Relaxed structures: amorphous Hf62La22Zr16 oxide

A learned potential made each cell by melting and quenching, and DFT then relaxed it at 0 K.

A cell of the glass, with its volume free (Hf22La8O66Zr5), relaxed in r2SCAN+rVV10:
101
Lattice="11.0728 0 0 0 11.0728 0 0 0 11.0728" pbc="T T T"
O 3.881 3.565 0.029
Zr 10.449 1.589 0.33
O 2.78 6.881 0.279
Hf 4.383 5.586 0.358
Zr 9.236 5.013 0.591
O 8.845 2.88 0.782
O 6.151 1.571 0.882
O 8.225 6.647 1.05
O 1.023 0.561 1.096
O 11.05 6.17 1.199
O 5.573 6.946 1.224
Hf 4.775 2.776 1.731
O 6.683 9.987 1.683
O 5.744 4.462 1.757
Hf 5.028 8.81 1.782
Hf 1.78 6.646 2.019
La 9.819 8.262 1.977
O 3.533 10.118 2.016
O 1.146 8.541 2.171
O 3.208 5.188 2.276
O 2.825 2.677 2.494
O 10.379 1.953 2.558
Hf 6.991 6.12 2.623
La 7.784 1.102 2.784
O 8.495 4.71 2.763
Hf 1.263 1.397 2.904
O 3.422 7.752 3.145
O 8.96 10.128 3.292
O 5.954 8.108 3.534
O 5.431 2.137 3.619
O 8.304 7.348 3.646
Hf 2.35 9.563 3.602
O 0.906 5.568 3.716
O 0.571 10.675 3.668
Zr 2.494 4.256 3.933
O 2.851 0.521 3.995
O 5.742 5.656 4.346
La 9.848 3.923 4.418
Hf 7.557 9.106 4.37
O 6.414 10.804 4.393
O 1.072 2.721 4.526
Hf 4.656 0.564 4.91
Hf 4.548 7.424 4.867
O 8.923 1.014 4.985
O 4.001 9.522 5.011
O 7.62 3.251 5.143
Zr 10.255 10.632 5.077
Zr 5.712 3.819 5.226
O 3.122 6.014 5.167
O 1.372 8.514 5.153
O 3.671 3.238 5.298
Hf 1.054 6.58 5.63
O 9.288 8.985 5.62
O 10.201 6.245 5.874
O 1.407 4.456 6.32
O 6.908 8.461 6.251
O 5.788 1.631 6.419
Hf 2.044 2.399 6.405
O 0.558 0.371 6.486
O 3.307 0.773 6.59
Hf 7.894 1.827 6.633
O 9.796 2.685 6.759
Hf 8.725 7.353 6.916
O 5.631 4.719 6.977
O 4.39 7.666 6.992
La 2.475 9.463 7.153
O 8.486 5.37 7.362
O 1.497 7.004 7.505
O 8.813 0.233 7.695
La 3.43 5.452 7.689
O 3.499 3.01 8.003
La 10.599 4.485 8.03
Hf 5.911 8.624 7.979
O 4.728 10.255 8.042
Hf 10.577 1.188 8.059
Hf 4.568 1.229 8.228
O 1.066 2.464 8.209
O 7.395 3.053 8.204
O 9.792 8.315 8.25
O 7.161 7.127 8.42
Hf 6.868 5.112 8.564
O 1.854 9.062 9.232
O 1.863 4.924 9.366
O 7.226 9.569 9.399
O 6.169 1.17 9.453
O 9.644 2.409 9.484
O 5.022 5.703 9.533
Hf 9.256 9.827 9.503
O 10.871 0.08 9.696
O 3.199 1.096 9.755
La 0.675 7.156 9.843
Hf 2.316 3.046 9.882
O 9.958 5.569 9.899
Hf 7.708 2.439 10.157
O 7.442 4.429 10.407
O 8.465 0.358 10.946
O 10.128 8.785 10.89
O 4.855 9.486 10.9
Hf 6.42 10.741 10.87
O 0.706 2.987 11.04
La 2.461 10.296 10.957

A cell of the glass, with its volume free (Hf21La8O66Zr6), relaxed in r2SCAN+rVV10:
101
Lattice="10.9219 0 0 0 10.9219 0 0 0 10.9219" pbc="T T T"
La 1.457 0.024 0.108
O 3.777 0.527 0.07
O 10.138 6.652 0.232
Zr 7.515 0.315 0.34
Hf 1.584 3.82 0.322
O 5.961 1.9 0.448
Hf 7.121 3.642 0.371
O 7.619 5.572 0.911
O 0.83 8.596 0.907
O 6.118 9.731 0.936
O 3.371 9.029 1.001
O 4.542 6.348 1.083
O 1.555 2.074 1.411
Zr 2.459 7.246 1.436
O 8.748 3.303 1.511
Hf 9.562 5.226 1.493
O 9.171 8.92 1.499
La 7.177 7.645 1.71
Hf 10.243 1.948 1.89
O 5.736 4.004 1.922
O 8.481 0.785 2.039
La 4.028 2.299 1.973
O 0.207 4.056 2.015
O 2.838 4.534 2.183
O 0.102 10.802 2.642
Hf 10.823 8.722 2.812
Zr 4.692 5.344 2.891
La 4.355 10.105 3.014
O 9.289 6.288 3.125
O 1.174 7.05 3.1
O 3.666 7.388 3.272
O 5.654 1.272 3.466
O 2.834 0.889 3.613
O 6.212 6.48 3.563
O 6.451 9.23 3.679
O 10.582 2.107 3.863
La 1.297 4.096 4.035
La 8.386 10.63 4.064
O 9.538 8.567 4.335
O 4.188 3.839 4.43
O 1.324 9.343 4.392
Hf 1.058 0.541 4.467
Hf 2.385 7.645 4.885
Hf 5.835 7.873 4.993
Hf 9.384 6.417 5.14
Zr 5.953 2.179 5.185
O 9.956 4.438 5.211
O 3.979 9.206 5.169
O 7.901 1.732 5.342
O 10.189 0.276 5.577
O 2.24 5.56 5.625
O 1.097 2.447 5.748
O 7.597 7.252 5.662
O 4.359 6.736 5.814
Hf 9.868 2.463 5.929
O 0.205 7.069 5.915
O 6.137 4.109 6.059
O 5.427 0.553 6.209
Hf 4.181 4.74 6.265
O 1.976 0.151 6.445
Hf 3.848 10.48 6.873
O 2.377 8.001 6.962
O 5.83 8.688 7.049
La 0.054 9.414 7.073
O 3.234 3.388 7.276
O 8.605 9.292 7.276
O 8.665 5.891 7.423
O 8.662 2.954 7.527
Hf 1.305 6.125 7.452
Hf 1.811 2.029 7.649
Hf 7.557 7.622 7.712
O 10.644 1.571 7.775
La 7.636 0.495 7.917
O 5.946 6.114 7.903
Hf 4.279 7.578 7.854
O 6.063 2.397 7.99
Zr 7.06 4.252 7.965
O 0.169 4.62 8.047
O 3.459 1.041 8.325
O 3.265 5.814 8.282
O 0.152 7.285 8.649
O 3.733 9.436 8.582
Hf 9.796 5.791 9.259
Hf 9.953 2.665 9.374
O 0.247 9.852 9.383
O 5.913 0.074 9.451
O 8.45 7.474 9.528
Zr 4.82 2.008 9.551
O 1.305 2.542 9.565
O 8.362 4.343 9.629
O 5.773 4.191 9.757
O 4.833 7.565 9.83
O 8.054 1.899 9.975
O 8.49 10.085 10.016
Hf 4.223 5.51 10.195
Hf 4.666 9.645 10.423
O 10.617 4.28 10.545
Hf 9.935 8.655 10.461
O 3.569 3.492 10.609
O 2.243 5.844 10.837
O 10.342 1.328 10.899

A cell of the glass, with its volume free (Hf22La8O68Zr6), relaxed in r2SCAN+rVV10:
104
Lattice="11.3231 0 0 0 11.3231 0 0 0 11.3231" pbc="T T T"
O 2.34 1.179 0.006
La 7.388 3.893 0.036
O 6.528 1.686 0.187
O 4.508 10.859 0.22
O 1.271 6.871 0.612
Hf 2.539 10.552 0.745
O 3.089 4.93 0.85
Zr 1.896 2.94 1.038
Hf 8.774 1.102 1.051
O 4.014 2.488 1.235
Hf 4.871 6.15 1.222
O 0.39 4.507 1.285
La 10.937 8.64 1.304
O 8.6 7.82 1.426
O 10.356 11.27 1.395
O 3.251 8.928 1.675
O 7.293 11.091 1.744
O 5.869 4.518 1.966
O 8.579 2.971 2.151
O 0.345 2.231 2.312
O 5.847 7.654 2.27
Hf 1.702 5.801 2.397
O 1.836 11.15 2.55
Hf 10.415 3.96 2.758
O 2.544 3.778 2.985
O 3.638 6.468 2.986
O 0.844 7.503 3.029
Hf 4.443 2.921 3.133
Hf 11.122 0.43 3.191
O 8.875 5.3 3.175
O 6.306 2.035 3.342
Hf 7.838 7.562 3.256
Hf 4.224 8.456 3.263
Hf 7.212 4.109 3.544
Zr 6.655 11.315 3.636
O 10.987 9.825 3.739
O 4.748 10.511 3.696
O 9.167 0.693 3.83
O 0.416 5.039 3.847
O 7.396 9.388 3.952
O 3.54 1.73 4.423
O 5.248 4.171 4.444
O 6.893 6.11 4.412
O 9.556 7.754 4.366
Zr 2.855 11.207 4.381
O 10.367 3.005 4.636
O 2.59 8.984 4.653
Zr 0.54 8.322 4.799
O 1.024 0.785 4.868
La 1.46 3.267 5.132
O 4.815 7.87 5.233
O 7.808 3.624 5.445
Hf 4.966 5.862 5.396
O 7.347 0.443 5.538
Hf 8.948 1.875 5.552
La 9.06 9.842 5.649
O 3.006 5.449 5.792
La 9.23 5.907 5.866
O 0.166 6.828 6.201
O 2.854 10.771 6.444
O 0.093 9.613 6.461
O 10.288 0.855 6.614
O 8.169 7.965 6.704
Hf 3.882 8.964 6.66
Hf 0.923 0.178 6.915
O 5.567 10.052 7.016
O 5.582 2.284 7.067
O 5.822 5.374 7.082
O 1.876 1.936 7.265
Zr 1.767 6.123 7.252
O 0.91 4.292 7.449
Hf 6.395 0.546 7.48
Hf 6.942 3.681 7.497
O 8.064 1.906 7.615
O 2.357 8.084 7.609
O 8.917 4.528 7.792
O 8.039 10.449 7.928
O 5.026 7.787 8.03
Hf 6.923 8.68 8.069
Hf 2.495 3.288 8.588
O 3.292 5.217 8.66
O 0.364 11.148 8.776
O 7.329 6.838 8.936
La 9.554 0.727 9.039
La 0.369 8.799 8.985
Hf 5.446 6.081 9.164
O 0.801 6.369 9.184
O 6.273 4.183 9.33
O 5.86 0.31 9.432
O 4.043 2.504 9.374
La 10.495 4.506 9.486
O 6.928 8.921 10.206
O 1.526 3.767 10.3
O 9.911 8.242 10.329
Hf 2.27 5.883 10.565
O 4.08 6.762 10.663
O 9.38 2.406 10.812
Hf 8.217 7.29 10.792
O 8.491 11.162 10.803
Hf 4.583 1.475 10.9
O 9.086 5.481 10.895
O 1.169 9.588 11.071
Zr 6.587 10.643 11.1
O 6.413 6.124 11.216

A cell of the glass, with its volume free (Hf22La8O66Zr5), relaxed in r2SCAN+rVV10:
101
Lattice="11.1113 0 0 0 11.1113 0 0 0 11.1113" pbc="T T T"
O 6.913 1.638 0.055
O 10.639 4.399 0.294
O 1.854 3.167 0.402
Hf 8.656 8.749 0.354
O 4.556 0.127 0.493
O 9.75 1.546 0.702
O 3.861 5.581 0.672
Hf 2.824 1.401 1.015
O 2.277 10.373 0.992
O 4.322 2.946 1.11
O 4.415 8.422 1.115
O 10.414 9.576 1.195
O 9.874 7.01 1.448
Zr 2.751 7.159 1.489
O 7.104 8.044 1.486
O 6.339 5.083 1.699
O 8.034 10.573 1.66
La 7.239 2.915 1.964
O 1.607 5.632 1.989
Hf 10.883 5.076 2.181
Hf 9.671 0.351 2.268
La 5.817 9.828 2.289
O 1.164 1.199 2.371
Hf 4.382 4.599 2.512
O 1.608 8.328 2.842
O 8.951 4.33 2.883
Hf 10.646 8.248 2.987
Hf 2.01 10.351 2.985
O 3.468 0.926 3.094
La 7.729 6.334 3.244
O 4.001 6.437 3.251
O 8.823 1.757 3.41
O 10.979 10.318 3.403
O 0.325 3.579 3.488
O 5.768 3.732 3.795
O 10.593 6.391 3.787
O 8.755 8.518 3.755
O 3.787 9.576 3.759
O 3.185 3.62 3.896
Hf 1.735 2.135 4.127
Hf 9.707 3.278 4.576
O 6.184 10.164 4.891
O 1.862 11.034 4.911
La 2.845 7.56 5.002
Hf 4.196 0.045 5.066
O 11.064 1.621 5.119
O 0.194 8.481 5.158
Hf 4.623 3.258 5.427
O 8.899 5.413 5.375
O 6.855 7.245 5.446
Hf 7.832 9.022 5.457
Zr 10.982 10.676 5.488
O 8.939 10.823 5.468
O 5.662 1.498 5.739
O 1.378 5.947 5.694
O 3.137 1.8 5.762
Hf 10.578 6.694 5.88
O 8.405 2.614 6.096
O 10.859 3.882 6.291
Hf 7.443 0.842 6.605
O 5.871 4.51 6.579
O 3.685 10.169 6.638
O 3.351 4.267 6.697
Hf 7.44 5.721 6.815
O 3.929 7.109 6.919
O 9.191 8.051 6.867
Zr 1.39 4.706 7.321
O 7.468 9.951 7.331
O 0.091 10.342 7.419
Zr 9.629 3.042 7.746
La 5.324 8.834 7.724
O 0.095 6.189 7.82
O 9.078 0.899 7.931
Hf 4.507 5.483 7.908
La 2.332 0.57 8.066
O 8.733 4.844 8.097
O 6.295 6.604 8.186
Hf 9.441 9.762 8.31
O 6.733 1.31 8.526
O 0.532 3.065 8.644
O 2.624 5.145 8.991
O 4.585 10.655 9.135
O 2.103 9.832 9.276
O 3.653 2.179 9.583
O 5.169 4.573 9.633
O 9.287 2.825 9.724
O 4.514 7.939 9.651
O 10.299 0.009 9.822
La 10.094 6.134 9.847
O 10.297 8.586 9.771
Hf 8.471 0.991 10.013
Hf 5.326 1.199 9.97
O 7.999 10.031 9.976
O 8.159 7.156 10.325
Hf 3.416 4.068 10.508
O 1.395 0.929 10.574
Hf 0.078 2.549 10.64
Hf 3.636 9.446 10.602
Zr 0.635 9.938 10.662
La 6 6.559 10.868
O 1.877 8.103 11.097

A cell of the glass, with its volume free (Hf21La6O63Zr6), relaxed in r2SCAN+rVV10:
96
Lattice="10.8381 0 0 0 10.8381 0 0 0 10.8381" pbc="T T T"
O 4.923 4.91 0.047
Hf 7.021 4.754 0.226
O 0.934 6.918 0.535
O 0.461 9.601 0.457
O 7.271 10.151 0.51
O 9.842 1.42 0.864
O 1.611 1.483 0.98
O 0.325 3.698 1.021
Hf 3.387 0.416 1.155
O 6.489 6.509 1.272
O 3.917 7.582 1.445
O 8.481 4.614 1.589
O 6.851 1.581 1.662
O 4.951 10.112 1.711
Hf 4.475 5.685 1.898
O 9.255 9.98 1.937
Hf 0.253 0.05 2.059
O 3.818 2.193 2.15
Hf 9.595 3.086 2.199
O 2.676 4.925 2.34
Zr 1.87 3.073 2.552
O 5.905 4.323 2.605
Hf 7.337 10.422 2.611
O 2.26 10.475 2.671
La 0.844 6.594 2.877
Hf 5.572 2.399 3.011
Zr 4.394 8.65 3.198
O 6.563 8.656 3.212
O 0.16 1.837 3.265
O 10.787 4.373 3.515
La 7.45 6.395 3.457
O 6.036 0.565 3.833
O 4.713 6.637 3.797
O 9.579 7.527 3.845
O 2.406 8.079 3.753
O 8.486 2.583 3.934
O 0.102 10.29 4.019
O 2.68 2.789 4.361
O 8.493 10.717 4.375
Hf 1.99 9.819 4.676
O 3.999 10.055 4.711
O 5.543 2.661 5.026
Hf 9.88 1.378 5.064
Zr 9.525 9.086 5.084
O 8.613 5.163 5.241
O 1.136 5.966 5.342
O 6.209 5.345 5.371
Zr 7.287 3.572 5.565
Hf 10.509 4.649 5.599
Hf 4.256 5.703 5.708
Hf 5.48 0.512 5.75
O 1.618 0.541 5.956
O 0.515 2.888 5.998
O 0.633 8.829 6.031
Hf 2.454 2.431 6.245
O 9.032 2.721 6.423
O 3.126 7.323 6.408
O 8.246 8.469 6.492
O 9.868 0.017 6.62
O 5.711 9.527 6.592
O 3.287 4.261 6.723
O 7.074 0.967 6.921
O 4.129 1.382 6.997
Hf 1.111 7.116 7.056
O 10.305 5.874 7.361
O 5.068 6.244 7.443
O 7.079 3.894 7.545
La 7.635 6.332 7.513
Hf 4.466 8.27 7.679
O 2.963 9.73 7.731
Hf 0.754 10.519 7.681
Zr 7.411 9.829 7.9
Hf 8.236 2.418 8.302
O 1.89 1.4 8.478
O 6.368 8.08 8.561
O 0.684 8.682 8.596
Hf 3.694 0.449 8.795
O 1.707 6.446 8.865
La 3.519 4.976 9.053
O 5.598 10.481 9.124
O 10.615 0.432 9.293
O 8.02 0.628 9.3
O 9.812 3.147 9.273
O 8.7 8.912 9.266
O 3.801 7.735 9.524
O 1.632 3.807 9.581
O 8.076 5.678 9.733
La 10.637 5.368 9.925
O 7.009 2.915 10.035
Hf 0.563 2.183 10.127
Hf 1.832 8.276 10.202
O 2.917 10.117 10.396
O 4.407 1.497 10.461
Hf 6.413 1.05 10.564
Zr 9.339 10.191 10.584
La 5.772 8.345 10.825

A cell of the glass, with its volume free (Hf21La8O64Zr5), relaxed in r2SCAN+rVV10:
98
Lattice="10.8759 0 0 0 10.8759 0 0 0 10.8759" pbc="T T T"
O 9.204 3.621 0.015
O 9.34 6.48 0.084
O 7.363 1.238 0.223
O 1.841 2.916 0.269
O 0.855 0.513 0.649
O 0.683 5.3 0.742
O 5.801 6.72 0.677
O 0.633 8.568 0.699
Hf 5.418 2.309 1.203
Hf 2.446 4.533 1.459
Hf 6.975 10.425 1.465
Hf 4.328 7.728 1.655
O 3.527 1.336 1.81
O 4.448 4.048 1.753
O 2.58 6.631 1.927
O 7.726 8.428 1.898
Hf 9.756 9.02 1.945
O 10.404 2.463 2.002
O 5.246 9.484 2.018
O 6.929 3.387 2.092
La 9.825 5.001 2.225
O 8.808 10.858 2.156
O 5.996 0.924 2.702
O 10.486 7.247 2.782
Zr 0.774 1 2.878
O 0.449 9.912 2.865
O 7.71 5.865 2.98
Hf 5.907 4.838 3.121
O 3.148 8.935 3.115
O 1.492 4.133 3.188
Hf 4.116 10.761 3.226
Hf 1.371 8.002 3.442
O 5.391 6.932 3.455
La 8.236 1.968 3.642
Hf 7.442 7.672 3.906
O 8.914 9.049 4.04
O 2.398 0.68 4.051
O 10.404 1.094 4.426
O 4.187 4.46 4.36
O 6.68 3.897 4.809
O 2.032 6.677 4.792
O 9.28 3.681 4.993
Hf 2.115 4.6 5.081
O 0.625 8.863 5.119
O 4.752 10.433 5.071
O 8.38 6.722 5.423
Hf 9.989 10.144 5.447
O 8.002 0.465 5.533
La 4.23 7.478 5.739
O 6.553 8.56 5.667
O 2.143 2.812 6.138
Hf 5.044 3.935 6.136
Zr 8.181 4.861 6.213
La 2.63 0.46 6.4
O 0.602 4.894 6.407
Hf 6.267 10.819 6.391
O 5.288 1.854 6.476
O 3.419 5.318 6.605
La 10.531 2.533 6.699
O 0.299 0.321 6.823
O 6.266 5.456 6.795
La 0.564 7.281 6.92
O 2.719 8.915 6.896
O 9.614 8.872 7.032
Hf 7.876 7.899 7.179
O 9.162 6.224 7.706
O 7.371 9.844 7.818
O 8.591 3.667 7.928
O 4.66 10.658 7.942
O 4.61 7.556 8.05
O 4.666 3.727 8.116
O 7.043 1.454 8.522
La 2.222 4.171 8.465
Hf 4.974 1.799 8.66
Zr 3.527 9.039 8.743
O 2.95 1.94 8.874
O 7.122 7.482 8.951
O 0.07 3.35 9.06
O 0.676 5.969 9.072
O 1.297 8.325 9.067
La 5.305 5.722 9.282
Hf 9.699 5.175 9.377
O 2.221 10.534 9.532
Hf 7.955 10.728 9.512
O 9.859 0.783 9.639
Hf 7.622 3.08 9.757
O 7.497 5.086 9.79
Zr 0.339 9.857 10.034
O 5.695 3.188 10.246
O 3.054 5.423 10.396
O 4.757 0.894 10.553
O 9.221 9.307 10.63
O 6.712 9.543 10.557
Hf 2.768 1.123 10.749
Hf 1.603 6.938 10.661
O 3.439 8.139 10.714
Hf 10.716 2.287 10.821
Zr 7.587 7.45 10.844
